Relaxed crystal structures

Zn2GeP2Se (I-4m2), relaxed in r2SCAN:
{"group": "I-4m2", "cell": {"a": 3.863, "c": 16.732}, "sites": [["Ge", "2a", 0, 0, 0], ["Zn", "4e", 0, 0, 0.3392], ["P", "4f", 0, 0.5, 0.0822], ["Se", "2d", 0, 0.5, 0.75]]}

Zn2SiAs2Se (I-4m2), relaxed in r2SCAN:
{"group": "I-4m2", "cell": {"a": 3.921, "c": 17.076}, "sites": [["Si", "2a", 0, 0, 0], ["Zn", "4e", 0, 0, 0.3358], ["As", "4f", 0, 0.5, 0.0813], ["Se", "2d", 0, 0.5, 0.75]]}

BeZn2GeP2Se2 (P-4m2), relaxed in r2SCAN:
{"group": "P-4m2", "cell": {"a": 3.814, "c": 10.936}, "sites": [["Ge", "1a", 0, 0, 0], ["Be", "1d", 0, 0, 0.5], ["Zn", "2f", 0.5, 0.5, 0.2487], ["P", "2g", 0, 0.5, 0.1266], ["Se", "2g", 0, 0.5, 0.6122]]}

BeZn2SiAsPSe2 (Pmm2), relaxed in r2SCAN:
{"group": "Pmm2", "cell": {"a": 3.818, "b": 3.796, "c": 11.037}, "sites": [["Si", "1a", 0, 0, 0], ["P", "1b", 0, 0.5, 0.1189], ["Zn", "1d", 0.5, 0.5, 0.2412], ["Se", "1c", 0.5, 0, 0.3799], ["Be", "1a", 0, 0, 0.4906], ["Se", "1b", 0, 0.5, 0.6029], ["Zn", "1d", 0.5, 0.5, 0.7393], ["As", "1c", 0.5, 0, 0.873]]}
